Relaxed structures from a DFT study of an N vacancy near the interface of Si4O5N2 on Si(001)

They can include metastable forms and reference structures, such as a clean host or a free molecule. Learned potentials proposed many of the starting structures, and made any amorphous part.

A periodic cell (H6N21O54Si154, charge -4, net moment 1 μB), relaxed in r2SCAN:
235
Lattice="11.5491 0 0 0 11.5491 0 -0.5436 -0.5228 28.8671" pbc="T T T"
O 10.882 7.277 0.156
O 0.384 11.311 0.261
O 3.27 11.289 0.294
Si 9.268 3.811 0.549
Si 10.293 11.382 0.541
Si 2.159 3.548 0.646
O 5.124 6.013 0.578
Si 4.545 7.523 0.64
Si 4.913 11.246 0.626
Si 5.147 3.268 0.831
Si 9.444 7.434 1.021
Si 2.253 7.569 1.03
Si 1.821 11.328 1.112
Si 9.543 1.763 1.8
O 5.564 8.082 1.775
Si 5.452 5.216 2.028
Si 1.77 5.501 2.023
Si 9.547 9.558 1.992
Si 5.467 1.435 2.121
Si 1.814 1.812 2.211
Si 9.364 5.481 2.211
Si 5.54 9.66 2.274
Si 1.811 9.411 2.391
Si 7.564 1.717 3.235
Si 11.335 1.834 3.396
Si 11.381 5.547 3.421
Si 7.373 5.592 3.4
Si 7.61 9.627 3.399
Si 3.635 5.548 3.497
Si 11.338 9.433 3.537
Si 3.677 1.713 3.611
Si 3.698 9.55 3.734
Si 7.486 3.635 4.724
Si 7.515 7.585 4.717
Si 7.586 -0.071 4.809
Si 11.37 3.685 4.847
Si 11.356 7.474 4.832
Si 11.369 11.435 4.793
Si 3.689 3.672 4.905
Si 3.702 7.499 4.884
Si 3.652 11.437 5.047
Si 1.738 3.68 6.228
Si 5.64 3.672 6.212
Si 9.406 3.7 6.153
Si 1.741 7.528 6.202
Si 5.651 7.548 6.193
Si 9.413 7.525 6.158
Si 5.668 11.42 6.226
Si 9.479 11.433 6.197
Si 1.681 11.42 6.262
Si 9.446 5.618 7.543
Si 9.465 9.473 7.518
Si 1.74 1.779 7.61
Si 5.64 1.768 7.595
Si 9.469 1.794 7.562
Si 1.755 5.617 7.581
Si 5.658 5.616 7.556
Si 1.733 9.465 7.554
Si 5.641 9.477 7.563
Si 3.695 1.755 8.927
Si 7.559 1.766 8.944
Si 3.708 5.638 8.92
Si 7.559 5.633 8.947
Si 11.369 5.635 8.935
Si 3.673 9.493 8.892
Si 7.568 9.498 8.923
Si 11.375 9.496 8.916
Si 11.378 1.781 8.956
Si -0.145 -0.151 10.323
Si 3.69 -0.163 10.303
Si 7.565 -0.15 10.331
Si -0.14 3.699 10.301
Si 3.711 3.683 10.266
Si 7.567 3.687 10.283
Si -0.148 7.59 10.275
Si 3.686 7.587 10.272
Si 7.576 7.583 10.285
Si 9.484 3.644 11.642
Si 1.801 3.669 11.646
Si 5.636 3.703 11.619
Si 9.504 7.621 11.649
Si 5.625 7.665 11.603
Si 1.788 -0.154 11.703
Si 5.606 -0.145 11.667
Si 9.496 -0.131 11.708
Si 1.765 7.572 11.656
Si 9.532 5.62 12.866
Si 5.583 5.705 12.852
Si 5.62 1.784 13.006
Si 1.773 5.604 12.974
Si 1.792 1.773 13.079
Si 9.518 1.769 13.115
Si 1.833 9.471 13.08
Si 5.669 9.528 13.103
Si 9.498 9.52 13.102
Si 7.56 5.768 14.063
Si -0.177 5.432 14.309
Si 3.724 5.713 14.299
Si 7.523 1.753 14.395
Si 3.737 1.855 14.42
Si -0.101 9.462 14.436
Si -0.095 1.725 14.529
Si 3.75 9.478 14.494
Si 7.594 9.64 14.528
Si 7.344 3.87 15.337
Si -0.103 7.395 15.538
Si 7.569 7.551 15.592
Si 3.608 3.845 15.72
Si 3.825 -0.078 15.752
Si -0.045 -0.23 15.907
Si 3.769 7.517 15.864
Si 7.679 0.005 16.045
Si -0.231 3.62 15.954
Si 9.041 3.829 16.847
Si 5.588 4.477 16.791
Si 9.515 7.072 16.788
Si 5.818 6.821 16.947
Si 1.717 6.923 16.908
Si 1.956 0.171 17.125
Si 1.772 4.492 17.1
Si 5.625 -0.087 17.276
H 1.887 1.652 17.302
Si 9.716 -0.013 17.453
N 9.319 5.419 17.459
O 8.173 2.807 17.901
O 5.491 9.984 18.085
O 5.875 3.937 18.348
O 1.409 7.763 18.3
N 5.515 1.279 18.42
N 9.813 7.631 18.425
O 9.494 10.237 18.409
O 10.112 1.174 18.494
O 6.375 7.046 18.497
Si 6.726 2.589 18.642
O 2.254 4.169 18.638
Si 9.752 6.015 18.977
Si 2.708 10.992 19.228
Si 4.495 9.552 19.342
Si 9.507 8.973 19.404
O 11.178 5.489 19.533
O 3.651 8.131 19.53
Si 4.255 1.282 19.718
Si 2.01 8.207 19.732
N 0.698 2.283 19.774
Si 10.848 1.514 19.946
Si 7.223 7.105 19.879
Si 1.884 3.347 20.026
N 8.514 5.922 20.139
N 7.942 8.688 20.069
N 1.628 9.867 20.141
O 7.08 2.362 20.195
N 3.398 2.612 20.572
O 10.609 9.123 20.63
O 11.036 0.065 20.667
O 5.457 9.542 20.663
O 1.354 7.164 20.819
O 7.454 -0.265 20.86
O 9.736 2.24 20.93
Si 0.451 5.786 20.906
H 6.211 6.898 20.914
Si 7.022 9.734 21.044
Si 0.2 10.249 21.036
O 1.489 4.562 21.138
N 5.081 0.95 21.291
Si 6.762 1.166 21.262
Si 8.979 5.619 21.752
H 2.576 0.653 22.028
Si 3.677 1.635 22.011
N 10.697 5.881 22.068
Si 8.976 2.588 22.293
O 8.539 4.149 22.26
O 7.607 1.712 22.546
O 8.062 6.676 22.583
O 7.253 9.262 22.601
O 0.618 10.377 22.62
Si 7.18 7.806 23.31
O 5.592 7.41 23.363
O 3.862 2.027 23.596
O 9.918 2.343 23.585
H 1.369 4.955 23.648
Si 10.906 6.158 23.745
O 10.719 7.745 24.088
Si 0.983 10.889 24.12
H 7.046 4.375 24.339
N 0.814 5.468 24.321
O 3.179 8.072 24.326
O 2.483 -0.077 24.383
O 9.609 5.518 24.495
O -0.009 0.54 24.565
Si 4.663 7.503 24.684
Si 3.547 1.046 24.888
Si 10.415 1.638 24.937
N 7.778 7.746 24.92
N 0.831 9.482 25.098
N 7.07 4.95 25.17
Si 8.338 6.09 25.326
Si 10.864 8.756 25.349
O 4.887 0.287 25.398
O 4.563 6.021 25.373
Si 2.149 8.501 25.529
O 9.741 9.905 25.453
O 9.198 0.901 25.71
N 5.324 8.622 25.808
O 10.989 2.782 25.92
Si 1.314 5.551 25.968
Si 7.004 8.828 26.035
N 7.228 10.548 26.024
O 2.998 1.964 26.103
Si 5.697 5.138 26.172
O 1.784 7.08 26.225
Si 8.857 10.985 26.297
O 2.45 4.479 26.39
Si 5.885 -0.081 26.646
O 2.912 9.396 26.624
O 10.861 7.912 26.724
N 5.062 3.668 26.785
N 8.829 6.173 26.946
Si 3.368 3.285 27.008
N -0.044 5.249 26.984
Si 4.398 9.103 27.164
O 6.448 1.295 27.29
Si -0.433 3.597 27.313
O 6.261 6.037 27.411
Si 10.422 6.507 27.425
O 7.395 8.38 27.552
Si 6.034 2.745 27.938
N 5.051 10.535 27.862
O 9.166 10.924 27.881
Si 7.589 6.799 27.966
O 0.697 2.838 28.166
O 4.302 7.868 28.181
O 9.832 3.548 28.254
O 7.398 3.441 28.448
H 1.184 7.303 28.545
N 3.153 2.971 28.706

A periodic cell (H6N21O54Si154, charge -1), relaxed in r2SCAN:
235
Lattice="11.5491 0 0 0 11.5491 0 -0.5436 -0.5228 28.8671" pbc="T T T"
O 10.901 7.252 0.162
O 0.388 11.33 0.288
O 3.294 11.298 0.317
Si 10.291 11.398 0.479
Si 2.186 3.517 0.63
Si 9.281 3.809 0.574
O 5.119 5.988 0.587
Si 4.557 7.504 0.65
Si 4.937 11.215 0.614
Si 5.18 3.243 0.807
Si 9.458 7.42 1.001
Si 2.26 7.565 1.017
Si 1.836 11.327 1.114
Si 9.559 1.763 1.812
O 5.554 8.042 1.824
Si 9.549 9.559 1.949
Si 5.454 5.198 2.028
Si 1.788 5.494 2.009
Si 5.483 1.426 2.125
Si 1.835 1.804 2.228
Si 9.361 5.491 2.228
Si 5.531 9.633 2.276
Si 1.814 9.403 2.379
Si 7.58 1.704 3.261
Si 11.353 1.844 3.412
Si 11.397 5.539 3.419
Si 7.375 5.585 3.414
Si 7.614 9.636 3.383
Si 3.642 5.538 3.502
Si 11.334 9.444 3.51
Si 3.7 1.709 3.625
Si 3.69 9.55 3.735
Si 7.5 3.637 4.737
Si 7.498 7.594 4.702
Si 7.587 -0.08 4.815
Si 11.359 7.485 4.806
Si 11.369 11.437 4.784
Si 3.705 3.671 4.919
Si 11.383 3.692 4.86
Si 3.704 7.496 4.872
Si 3.653 11.435 5.048
Si 9.412 7.526 6.134
Si 9.483 -0.11 6.192
Si 1.752 3.681 6.242
Si 5.653 3.67 6.223
Si 9.422 3.697 6.168
Si 1.742 7.529 6.184
Si 5.647 7.551 6.19
Si 5.668 11.425 6.226
Si 1.681 11.435 6.251
Si 9.432 5.631 7.547
Si 1.732 9.477 7.53
Si 9.459 9.477 7.508
Si 1.74 1.78 7.616
Si 5.644 1.768 7.603
Si 9.469 1.79 7.575
Si 1.758 5.631 7.586
Si 5.666 5.626 7.566
Si 5.636 9.483 7.557
Si 3.697 1.77 8.928
Si 3.714 5.645 8.929
Si 11.367 5.647 8.938
Si -0.167 9.498 8.891
Si 3.67 9.509 8.877
Si 7.559 9.497 8.918
Si -0.167 1.783 8.964
Si 7.559 1.767 8.957
Si 7.556 5.639 8.968
Si -0.143 -0.161 10.316
Si 7.556 -0.151 10.335
Si 3.689 -0.148 10.289
Si -0.156 3.704 10.297
Si 3.705 3.692 10.279
Si 7.555 3.69 10.297
Si -0.142 7.62 10.274
Si 3.692 7.615 10.266
Si 7.564 7.6 10.299
Si 1.781 3.681 11.648
Si 5.627 3.707 11.643
Si 9.475 3.657 11.646
Si 5.615 7.683 11.63
Si 9.506 7.66 11.643
Si 1.798 -0.15 11.694
Si 5.594 -0.133 11.673
Si 9.496 -0.146 11.697
Si 1.778 7.592 11.661
Si 9.554 5.66 12.826
Si 5.586 5.718 12.868
Si 5.6 1.784 13.034
Si 1.789 5.622 12.964
Si 1.758 1.775 13.07
Si 9.496 1.757 13.082
Si 1.859 9.492 13.097
Si 9.47 9.536 13.134
Si 5.645 9.559 13.13
Si 7.601 5.839 14.015
Si -0.164 5.498 14.271
Si 3.723 5.665 14.307
Si 7.531 1.747 14.392
Si 3.689 1.829 14.425
Si -0.089 9.482 14.418
Si -0.144 1.722 14.504
Si 3.764 9.458 14.572
Si 7.548 9.702 14.58
Si 7.48 3.905 15.212
Si -0.043 7.437 15.544
Si 7.551 7.593 15.596
Si 3.735 3.807 15.74
Si 3.748 -0.065 15.818
Si -0.154 -0.231 15.908
Si -0.175 3.671 15.855
Si 3.813 7.431 15.895
Si 7.544 0.095 16.168
Si 9.177 4.039 16.755
Si 5.815 4.229 16.771
Si 9.543 7.276 16.766
Si 5.857 6.607 16.921
Si 1.754 6.869 16.95
Si 1.821 0.18 17.116
Si 1.821 4.359 17.078
H 1.774 1.673 17.152
N 9.393 5.627 17.334
Si 9.634 0.024 17.527
Si 5.432 0.232 17.46
O 8.473 3.233 18.003
O 1.403 7.783 18.277
N 5.417 1.687 18.37
N 9.738 7.786 18.441
O 5.092 10.462 18.432
O 10.351 1.167 18.5
O 6.267 6.88 18.488
Si 6.926 2.881 18.551
O 2.037 3.706 18.587
O 9.286 10.364 18.562
Si 9.71 6.13 18.914
O 11.125 5.53 19.438
Si 1.98 -0.156 19.485
Si 9.218 9.024 19.474
O 7.659 1.764 19.646
O 5.999 3.688 19.736
Si 1.762 8.35 19.742
O 3.358 8.695 19.677
Si 4.16 10.137 19.742
Si 4.997 2.402 19.903
Si 7.072 7 19.879
Si 10.949 1.345 20.014
N 1.141 1.442 20.012
N 7.625 8.635 20.029
Si 1.935 3.037 20.069
N 8.492 5.956 20.085
N 1.081 9.943 20.082
N 3.476 2.617 20.691
O 1.321 7.095 20.747
Si 0.411 5.699 20.819
O 10.192 9.097 20.828
O 10.585 0.052 20.905
O 10.304 2.582 20.855
H 6.089 6.719 20.927
Si 7.198 1.089 21.03
O 1.273 4.292 20.971
O 5.22 9.848 20.96
O 7.552 11.074 20.96
Si 6.831 9.667 21.135
N 5.54 1.406 21.243
Si -0.209 10.206 21.186
Si 8.995 5.622 21.683
H 3.193 0.259 21.884
Si 4.001 1.487 21.961
N 10.715 5.852 22.027
O 8.131 1.623 22.243
Si 9.343 2.671 22.178
O 8.64 4.122 22.153
O 8.055 6.61 22.559
O 7.145 9.145 22.65
O 0.432 10.356 22.686
Si 7.153 7.69 23.329
O 5.58 7.248 23.396
O 10.193 2.432 23.535
O 3.94 1.884 23.552
H 1.277 4.745 23.698
Si 10.92 6.111 23.714
O 10.75 7.692 24.083
Si 0.953 10.85 24.158
O 2.476 -0.137 24.317
N 0.827 5.417 24.305
O 3.19 8.026 24.341
H 7.039 4.318 24.353
O 9.622 5.469 24.47
O 0.037 0.528 24.669
Si 4.66 7.432 24.708
Si 3.56 0.958 24.853
Si 10.452 1.645 24.917
N 7.792 7.672 24.923
N 0.843 9.437 25.12
N 7.079 4.896 25.182
Si 8.361 6.023 25.324
Si 10.871 8.709 25.341
O 4.878 0.187 25.404
O 4.548 5.971 25.438
O 9.757 9.872 25.426
O 9.16 0.883 25.545
Si 2.16 8.456 25.541
N 5.346 8.568 25.809
O 10.927 2.751 25.987
Si 1.325 5.502 25.955
Si 7.03 8.777 26.021
N 7.246 10.501 26.014
O 3.024 1.907 26.059
Si 5.71 5.093 26.187
O 1.783 7.031 26.223
Si 8.87 10.986 26.218
O 2.447 4.412 26.38
Si 5.903 -0.136 26.634
O 2.928 9.339 26.647
O 10.853 7.881 26.728
N 5.079 3.613 26.786
N 8.851 6.108 26.95
Si 3.383 3.223 26.976
N -0.015 5.217 27.003
Si 4.425 9.059 27.16
O 6.461 1.245 27.279
Si -0.423 3.581 27.347
O 6.279 5.975 27.44
Si 10.44 6.471 27.424
O 7.425 8.336 27.544
O 9.216 11.009 27.812
Si 6.065 2.698 27.916
N 5.077 10.493 27.87
Si 7.609 6.755 27.95
O 0.705 2.787 28.181
O 4.35 7.847 28.209
O 9.889 3.588 28.355
O 7.428 3.38 28.458
H 1.196 7.292 28.53
N 3.176 2.923 28.698

A periodic cell (H6N21O54Si154, charge -1), relaxed in r2SCAN:
235
Lattice="11.5491 0 0 0 11.5491 0 -0.5436 -0.5228 28.8671" pbc="T T T"
O 10.901 7.284 0.159
O 0.384 11.342 0.316
O 3.293 11.319 0.334
Si 9.296 3.833 0.543
Si 10.29 11.394 0.533
Si 2.17 3.558 0.637
O 5.13 6.027 0.587
Si 4.561 7.542 0.645
Si 4.939 11.255 0.619
Si 5.168 3.281 0.818
Si 9.46 7.445 1
Si 2.264 7.589 1.019
Si 1.837 11.348 1.131
Si 9.56 1.786 1.812
O 5.557 8.074 1.824
Si 5.46 5.234 2.027
Si 1.79 5.523 2.021
Si 9.557 9.563 1.987
Si 5.48 1.459 2.13
Si 1.832 1.83 2.23
Si 9.385 5.505 2.212
Si 5.539 9.664 2.278
Si 1.82 9.42 2.39
Si 7.581 1.719 3.261
Si 11.353 1.857 3.414
Si 7.392 5.594 3.403
Si 11.403 5.556 3.426
Si 7.615 9.645 3.398
Si 3.65 5.559 3.506
Si 11.346 9.447 3.531
Si 3.696 1.724 3.63
Si 3.699 9.563 3.741
Si 7.501 3.647 4.734
Si 7.505 7.597 4.704
Si 7.587 -0.068 4.821
Si 11.366 7.49 4.821
Si 11.371 11.447 4.789
Si 3.708 3.685 4.918
Si 11.386 3.701 4.86
Si 3.709 7.511 4.88
Si 3.651 11.446 5.054
Si 9.416 7.529 6.139
Si 9.485 -0.105 6.195
Si 1.755 3.682 6.239
Si 5.655 3.671 6.222
Si 9.423 3.699 6.162
Si 1.747 7.531 6.194
Si 5.654 7.55 6.194
Si 5.668 11.426 6.231
Si 1.678 11.433 6.259
Si 9.437 5.627 7.542
Si 1.723 9.473 7.544
Si 9.459 9.479 7.511
Si 1.74 1.78 7.617
Si 5.643 1.768 7.604
Si 9.471 1.794 7.573
Si 1.762 5.625 7.585
Si 5.671 5.623 7.567
Si 5.637 9.479 7.564
Si 3.696 1.755 8.93
Si 3.716 5.632 8.922
Si 11.37 5.631 8.931
Si 3.665 9.494 8.882
Si 7.564 9.492 8.923
Si 11.37 9.487 8.911
Si -0.168 1.782 8.964
Si 7.56 1.765 8.952
Si 7.566 5.629 8.963
Si -0.155 -0.157 10.32
Si 3.681 -0.166 10.294
Si 7.558 -0.151 10.332
Si -0.149 3.697 10.304
Si 3.708 3.68 10.27
Si 7.567 3.682 10.294
Si -0.158 7.587 10.277
Si 3.682 7.592 10.265
Si 7.572 7.584 10.295
Si 1.795 3.665 11.648
Si 5.631 3.696 11.624
Si 5.618 7.66 11.607
Si 1.782 -0.166 11.697
Si 5.596 -0.154 11.664
Si 9.488 -0.141 11.709
Si 9.482 3.637 11.653
Si 1.759 7.557 11.658
Si 9.5 7.608 11.663
Si 9.525 5.608 12.877
Si 5.572 5.7 12.853
Si 5.611 1.775 13.005
Si 1.762 5.592 12.979
Si 1.776 1.763 13.073
Si 9.511 1.759 13.117
Si 1.822 9.459 13.079
Si 5.657 9.522 13.101
Si 9.492 9.512 13.103
Si 7.548 5.76 14.06
Si -0.185 5.415 14.313
Si 3.715 5.699 14.295
Si 7.513 1.738 14.391
Si 3.722 1.838 14.412
Si -0.107 9.449 14.44
Si -0.102 1.711 14.532
Si 3.747 9.461 14.495
Si 7.586 9.626 14.523
Si 7.339 3.859 15.327
Si -0.112 7.38 15.538
Si 7.564 7.54 15.594
Si 3.809 -0.093 15.748
Si 3.599 3.832 15.712
Si -0.045 -0.242 15.918
Si 3.766 7.5 15.866
Si 7.665 -0.006 16.047
Si -0.241 3.602 15.963
Si 9.031 3.815 16.846
Si 5.58 4.459 16.786
Si 9.51 7.055 16.8
Si 1.709 6.914 16.911
Si 5.814 6.81 16.953
Si 1.952 0.158 17.134
Si 1.768 4.475 17.108
Si 5.609 -0.101 17.277
H 1.892 1.645 17.261
Si 9.707 -0.031 17.46
N 9.313 5.403 17.454
O 8.155 2.78 17.864
O 5.468 9.964 18.057
O 5.87 3.92 18.332
O 1.401 7.758 18.289
N 5.499 1.265 18.406
N 9.811 7.615 18.422
O 9.48 10.208 18.386
O 10.096 1.161 18.485
O 6.372 7.027 18.492
Si 6.717 2.567 18.635
O 2.266 4.164 18.632
Si 9.747 5.998 18.984
Si 2.703 10.982 19.242
Si 4.488 9.536 19.336
Si 9.501 8.958 19.406
O 11.176 5.472 19.524
O 3.644 8.116 19.505
Si 4.25 1.273 19.726
N 0.702 2.269 19.708
Si 2.006 8.193 19.729
Si 10.851 1.509 19.935
Si 7.216 7.09 19.885
Si 1.88 3.33 20.019
N 8.508 5.908 20.138
N 7.935 8.672 20.061
N 1.624 9.854 20.138
O 7.087 2.344 20.178
N 3.392 2.6 20.569
O 10.605 9.121 20.623
O 5.456 9.53 20.646
O 11.043 0.062 20.654
O 7.452 -0.277 20.838
O 1.354 7.143 20.804
O 9.755 2.251 20.921
Si 0.447 5.768 20.903
H 6.196 6.882 20.912
Si 7.021 9.725 21.037
Si 0.199 10.245 21.039
O 1.474 4.534 21.129
N 5.085 0.948 21.286
Si 6.771 1.153 21.256
Si 8.978 5.611 21.757
H 2.584 0.65 22.037
Si 3.683 1.635 22.017
N 10.698 5.876 22.066
Si 8.988 2.584 22.287
O 8.538 4.142 22.261
O 7.625 1.697 22.532
O 8.064 6.673 22.583
O 7.254 9.26 22.594
O 0.624 10.378 22.619
Si 7.186 7.808 23.309
O 5.6 7.412 23.371
O 3.872 2.031 23.6
O 9.931 2.346 23.58
H 1.368 4.934 23.656
Si 10.917 6.161 23.741
O 10.732 7.746 24.092
Si 0.996 10.893 24.119
H 7.047 4.386 24.346
N 0.828 5.473 24.321
O 3.19 8.089 24.338
O 2.497 -0.076 24.392
O 9.622 5.52 24.499
O 0.006 0.544 24.565
Si 4.671 7.515 24.688
Si 3.557 1.051 24.89
Si 10.433 1.644 24.928
N 7.789 7.753 24.922
N 0.843 9.491 25.105
N 7.079 4.957 25.18
Si 8.35 6.096 25.321
Si 10.877 8.762 25.347
O 4.901 0.303 25.41
O 4.568 6.037 25.392
Si 2.159 8.512 25.539
O 9.752 9.91 25.46
O 9.218 0.916 25.719
N 5.339 8.634 25.816
O 11.012 2.787 25.917
Si 1.328 5.561 25.963
Si 7.021 8.839 26.032
N 7.244 10.56 26.031
O 3.014 1.967 26.117
Si 5.706 5.155 26.174
O 1.796 7.088 26.237
Si 8.873 10.998 26.289
O 2.457 4.487 26.409
Si 5.906 -0.063 26.643
O 10.872 7.924 26.731
O 2.919 9.396 26.651
N 5.075 3.681 26.798
N 8.839 6.177 26.949
Si 3.381 3.293 27.004
N -0.027 5.256 26.991
Si 4.415 9.119 27.163
O 6.474 1.307 27.307
Si -0.42 3.606 27.299
O 6.267 6.041 27.43
Si 10.436 6.516 27.417
O 7.409 8.393 27.556
Si 6.054 2.759 27.928
N 5.067 10.556 27.87
O 9.176 10.943 27.886
Si 7.598 6.811 27.952
O 0.688 2.84 28.189
O 9.842 3.555 28.248
O 4.344 7.908 28.218
O 7.395 3.455 28.506
H 1.192 7.312 28.536
N 3.164 2.981 28.721

A periodic cell (H6N21O54Si154, charge -1), relaxed in r2SCAN:
235
Lattice="11.5491 0 0 0 11.5491 0 -0.5436 -0.5228 28.8671" pbc="T T T"
O 10.919 7.258 0.168
O 0.389 11.33 0.316
O 3.3 11.305 0.344
Si 9.3 3.828 0.547
Si 10.295 11.404 0.526
Si 2.179 3.544 0.614
O 5.143 6.012 0.593
Si 4.944 11.236 0.643
Si 4.564 7.522 0.663
Si 5.172 3.272 0.802
Si 9.474 7.424 1.004
Si 2.265 7.574 1.017
Si 1.84 11.335 1.133
Si 9.56 1.783 1.816
O 5.545 8.052 1.854
Si 5.461 5.213 2.031
Si 1.786 5.505 2.009
Si 9.551 9.556 1.967
Si 5.478 1.456 2.128
Si 1.832 1.824 2.219
Si 9.378 5.491 2.221
Si 5.53 9.645 2.299
Si 1.815 9.405 2.388
Si 7.577 1.712 3.26
Si 11.353 1.851 3.411
Si 11.401 5.541 3.423
Si 7.386 5.582 3.409
Si 7.615 9.633 3.395
Si 3.641 5.543 3.5
Si 11.335 9.439 3.52
Si 3.691 1.716 3.624
Si 3.685 9.55 3.748
Si 7.493 3.635 4.736
Si 7.496 7.588 4.704
Si 7.579 -0.078 4.816
Si 11.353 7.481 4.813
Si 11.36 11.437 4.782
Si 3.697 3.673 4.914
Si 11.378 3.691 4.861
Si 3.695 7.495 4.876
Si 3.638 11.44 5.05
Si 9.405 7.516 6.137
Si 1.746 3.67 6.236
Si 5.642 3.66 6.218
Si 9.413 3.687 6.162
Si 1.732 7.519 6.188
Si 5.64 7.54 6.188
Si 5.655 11.415 6.223
Si 9.473 11.434 6.192
Si 1.665 11.424 6.253
Si 9.421 5.614 7.541
Si 1.706 9.463 7.534
Si 9.442 9.468 7.508
Si 1.723 1.769 7.612
Si 5.627 1.756 7.598
Si 9.455 1.783 7.573
Si 1.747 5.614 7.576
Si 5.653 5.613 7.559
Si 5.617 9.47 7.556
Si 3.677 1.742 8.922
Si 7.539 1.754 8.949
Si 3.698 5.622 8.916
Si 11.358 5.615 8.922
Si 3.645 9.485 8.874
Si 7.541 9.482 8.918
Si 11.355 9.476 8.903
Si 11.366 1.77 8.96
Si 7.542 5.621 8.956
Si -0.171 -0.169 10.314
Si 3.656 -0.177 10.287
Si 7.531 -0.163 10.329
Si -0.165 3.685 10.298
Si 3.685 3.667 10.259
Si 7.534 3.675 10.287
Si -0.173 7.571 10.262
Si 3.659 7.584 10.257
Si 7.542 7.573 10.291
Si 1.779 3.648 11.645
Si 9.455 3.636 11.629
Si 5.599 3.682 11.623
Si 5.585 7.649 11.609
Si 9.482 7.593 11.639
Si 1.762 -0.176 11.697
Si 5.564 -0.163 11.661
Si 9.468 -0.153 11.694
Si 1.737 7.545 11.65
Si 9.49 5.602 12.862
Si 5.519 5.685 12.851
Si 5.568 1.762 13.01
Si 1.739 5.579 12.969
Si 1.759 1.75 13.08
Si 9.479 1.761 13.08
Si 1.801 9.445 13.074
Si 5.623 9.516 13.102
Si 9.484 9.489 13.075
Si 7.504 5.746 14.034
Si -0.213 5.417 14.289
Si 3.668 5.678 14.316
Si 7.492 1.724 14.362
Si -0.129 9.439 14.433
Si -0.148 1.727 14.498
Si 3.693 1.816 14.452
Si 3.711 9.439 14.507
Si 7.585 9.602 14.482
Si 7.29 3.845 15.296
Si -0.133 7.365 15.531
Si 7.501 7.524 15.561
Si 3.802 -0.134 15.79
Si 3.537 3.827 15.757
Si -0.057 -0.216 15.873
Si -0.287 3.619 15.932
Si 3.728 7.477 15.886
Si 7.716 -0.035 15.99
Si 9.452 7.055 16.735
Si 8.982 3.81 16.809
Si 5.55 4.42 16.785
H 1.873 1.779 16.935
Si 5.78 6.787 16.967
Si 1.663 6.975 16.972
Si 1.895 0.285 17.097
Si 5.697 -0.226 17.205
Si 1.69 4.458 17.191
N 9.244 5.407 17.421
Si 9.755 0.009 17.463
O 8.151 2.696 17.785
O 5.527 9.853 18.017
O 1.358 8.053 18.196
O 5.843 3.79 18.289
N 9.728 7.658 18.343
N 5.617 1.062 18.391
O 9.486 10.285 18.43
O 10.271 1.186 18.51
O 6.34 7.013 18.5
Si 6.711 2.451 18.585
O 2.028 3.922 18.691
Si 9.678 6.046 18.928
O 11.15 5.632 19.43
Si 9.477 8.973 19.374
Si 2.022 0.351 19.473
O 3.497 8.69 19.462
Si 4.696 9.804 19.467
Si 1.878 8.581 19.645
Si 4.447 0.546 19.706
Si 7.183 7.1 19.892
Si 10.875 1.44 20.029
N 1.018 1.756 19.983
O 7.199 2.303 20.105
N 8.488 5.93 20.119
N 7.95 8.664 20.073
N 1.397 10.243 20.063
Si 1.949 3.324 20.244
O 10.575 9.108 20.61
O 1.333 7.349 20.658
O 7.481 -0.292 20.844
Si 0.401 5.961 20.812
O 5.569 9.373 20.77
O 10.678 0.08 20.886
O 9.984 2.517 20.865
H 6.186 6.86 20.927
N 3.338 3.026 21.044
O 1.208 4.584 21.061
Si 7.116 9.709 21.114
Si 0.03 10.314 21.116
Si 6.845 1.173 21.224
N 5.155 0.983 21.266
Si 8.992 5.683 21.734
H 2.742 0.648 21.943
Si 3.753 1.758 21.991
N 10.688 6.041 22.019
Si 9.106 2.667 22.241
O 8.609 4.2 22.253
O 7.781 1.726 22.44
O 8.05 6.694 22.579
O 7.399 9.296 22.668
O 0.55 10.377 22.662
O 5.634 7.489 23.381
Si 7.23 7.835 23.35
O 10.038 2.364 23.525
O 4.019 1.937 23.62
H 1.367 4.958 23.61
Si 10.931 6.215 23.712
O 10.745 7.784 24.11
Si 1.003 10.895 24.149
H 7.063 4.4 24.32
N 0.834 5.498 24.282
O 2.511 -0.093 24.365
O 3.219 8.108 24.352
O 9.647 5.545 24.468
O 0.032 0.554 24.61
Si 4.7 7.532 24.697
Si 3.605 1.003 24.877
Si 10.446 1.656 24.909
N 7.822 7.745 24.956
N 0.868 9.495 25.137
N 7.109 4.947 25.17
Si 8.38 6.084 25.323
O 4.603 6.038 25.367
Si 10.899 8.775 25.379
O 4.898 0.208 25.452
O 9.781 9.927 25.483
O 9.195 0.926 25.642
Si 2.184 8.51 25.556
O 10.975 2.8 25.919
Si 1.34 5.551 25.93
N 5.368 8.62 25.851
O 3.05 1.933 26.1
Si 7.05 8.826 26.067
N 7.266 10.545 26.06
Si 5.729 5.146 26.157
O 1.813 7.073 26.224
Si 8.885 11.023 26.278
O 2.465 4.461 26.357
Si 5.919 -0.096 26.675
O 2.942 9.376 26.682
N 5.09 3.675 26.782
O 10.886 7.925 26.755
Si 3.394 3.273 26.968
N -0.003 5.251 26.979
N 8.868 6.151 26.951
Si 4.438 9.1 27.193
O 6.474 1.293 27.309
Si -0.412 3.609 27.3
O 6.289 6.024 27.421
Si 10.46 6.505 27.424
O 7.444 8.372 27.585
Si 6.065 2.753 27.916
N 5.096 10.527 27.913
O 9.203 11.019 27.874
Si 7.622 6.781 27.955
O 0.702 2.821 28.162
O 4.365 7.883 28.24
O 9.876 3.576 28.286
O 7.416 3.44 28.483
H 1.209 7.302 28.528
N 3.174 2.977 28.696
